Relaxed structures from a DFT study of interstitial H in amorphous In-Ga-Zn oxide (In:Ga:Zn = 1:4:1)

They can include metastable forms and reference structures, such as a clean host or a free molecule. Learned potentials proposed many of the starting structures, and made any amorphous part.

A periodic cell (Ga48HIn12O102Zn12, charge -1), relaxed in HSE06:
175
Lattice="12.8658 0 0 0 12.8658 0 0 0 12.8658" pbc="T T T"
O 10.292 1.646 0.068
O 4.727 6.441 0.078
O 12.517 3.572 0.348
Ga 9.758 6.63 0.368
O 7.403 1.948 0.548
O 4.542 0.321 0.576
Ga 8.792 0.718 0.623
In 6.631 7.104 0.625
Zn 4.647 4.599 0.699
O 1.733 7.053 0.689
Ga 7.931 3.857 0.789
O 11.528 6.958 0.832
Zn 7.673 10.326 0.756
Ga 4.213 11.281 0.753
O 9.573 4.788 0.948
O 0.118 9.325 0.952
O 2.339 11.736 1.09
Ga 11.536 2.296 1.291
Zn 12.175 5.207 1.257
Ga 5.73 1.497 1.356
In 2.15 1.289 1.536
O 6.567 5.07 1.498
O 6.555 8.94 1.575
O 12.819 1.105 1.835
O 3.018 4.607 1.76
O 9.191 10.117 1.994
Ga 1.933 6.034 2.161
O 9.113 6.973 2.224
O 9.347 0.389 2.37
O 5.215 2.849 2.544
O 4.365 10.602 2.498
Ga 12.528 9.662 2.63
O 11.831 11.421 2.634
O 8.092 3.38 2.721
Ga 9.994 11.575 2.718
O 6.497 0.445 2.769
O 10.969 3.116 2.833
O 0.416 5.31 2.828
Ga 9.503 8.548 2.977
Zn 2.558 11.115 3.024
Ga 3.53 3.538 3.145
In 9.464 5.016 3.098
Ga 5.64 9.411 3.067
Ga 12.86 12.822 3.245
O 2.85 7.198 3.282
Ga 6.455 4.25 3.366
O 1.251 9.821 3.54
O 11.179 8.925 3.642
O 1.767 12.806 3.685
In 8.155 1.528 3.811
O 5.639 7.755 3.919
H 5.103 2.014 3.972
O 4.742 4.812 3.955
Ga 4.284 6.524 4.218
O 6.446 10.716 4.162
Ga 5.713 12.46 4.243
O 2.452 2.735 4.34
O 7.543 5.56 4.297
Ga 11.37 2.325 4.448
Ga 1.916 8.355 4.449
O 8.326 8.69 4.441
O 9.505 11.463 4.514
O 10.661 5.625 4.6
O 11.822 0.489 4.655
O 4.839 1.449 4.735
O 0.32 7.526 4.679
Ga 2.935 0.954 4.783
In 12.793 5.442 4.894
O 6.951 3.049 5.029
Ga 7.244 7.265 5.019
Ga 8.032 10.436 5.005
O 3.978 12.107 4.968
O 9.701 2.075 5.178
O 12.596 3.292 5.336
O 7.122 0.29 5.394
O 3.224 9.206 5.409
Ga 11.939 8.741 5.457
Ga 10.954 11.954 5.598
O 12.126 10.597 5.806
O 3.642 6.719 5.885
O 1.731 4.965 5.986
Ga 1.413 3.165 6.131
Zn 7.697 4.534 6.111
Ga 6.278 1.795 6.183
Ga 3.45 10.868 6.215
O 2.164 1.443 6.409
Ga 10.22 6.041 6.381
O 8.464 6.72 6.537
O 6.21 7.65 6.523
O 10.593 8.075 6.496
Ga 4.467 8.244 6.641
O 1.753 11.473 6.697
O 8.085 10.568 6.814
O 11.985 5.84 6.916
Ga 9.73 2.547 6.991
O 9.441 4.342 6.961
O 0.433 8.616 6.952
O 4.819 10.053 7.127
O 10.197 12.542 7.14
Zn 8.153 12.594 7.121
Ga 2.751 5.894 7.307
Zn 9.09 8.857 7.264
O 8.117 1.751 7.538
O 5.167 2.196 7.53
Ga 0.471 10.346 7.471
O 6.477 5.007 7.557
Ga 1.908 0.203 7.676
Ga 7.183 6.751 7.941
Ga 12.735 7.166 7.918
O 11.189 1.986 7.955
O 0.988 3.22 8.11
O 3.539 4.394 8.103
O 6.381 12.536 8.119
O 3.903 7.46 8.221
O 3.54 12.467 8.337
In 6.428 10.434 8.365
Ga 5.336 3.931 8.474
Ga 11.451 12.832 8.479
O 1.473 6.491 8.587
O 7.651 8.64 8.56
O 12.02 10.914 8.614
O 0.469 0.344 8.747
Ga 5 0.802 8.865
Ga 12.17 3.246 8.873
O 1.895 9.931 8.957
Ga 2.485 3.356 9.201
Ga 7.921 1.69 9.395
O 11.737 7.709 9.381
Ga 2.978 8.48 9.388
O 11.23 4.693 9.501
O 7.947 6.377 9.591
Ga 3.086 11.226 9.646
O 3.498 1.921 9.695
O 6.325 2.529 9.727
O 4.329 9.879 9.861
O 9.227 2.801 10.024
O 10.912 0.091 10.231
O 5.181 4.78 10.195
O 8.132 0.163 10.345
In 9.007 4.795 10.292
In 11.922 9.728 10.348
O 6.918 10.45 10.43
Zn 1.706 6.072 10.531
Ga 11.607 6.214 10.459
O 5.222 0.085 10.636
O 12.44 2.369 10.577
In 8.226 8.335 10.602
O 9.844 9.795 10.677
O 1.921 4.138 10.78
Zn 4.954 6.526 10.846
O 3.132 7.344 10.83
In 0.415 0.248 10.863
Zn 9.551 11.683 10.874
Zn 10.549 1.845 11.015
O 2.407 12.108 11.075
Ga 6.028 3.535 11.248
O 6.115 8.028 11.341
Ga 6.775 12.129 11.27
O 10.038 6.236 11.382
O 0.656 8.828 11.375
Ga 5.318 9.683 11.424
In 3.675 1.132 11.649
O 0.123 6.113 11.613
O 12.58 11.388 11.652
Ga 0.729 3.207 11.798
O 7.569 4.308 11.872
O 1.602 1.573 12.152
O 4.906 2.885 12.549
In 1.373 10.515 12.541
O 3.645 9.713 12.571
O 8.408 7.806 12.659
O 5.893 11.01 12.672
O 8.356 11.987 12.662
Ga 0.152 7.696 12.803
Zn 3.305 7.8 12.787
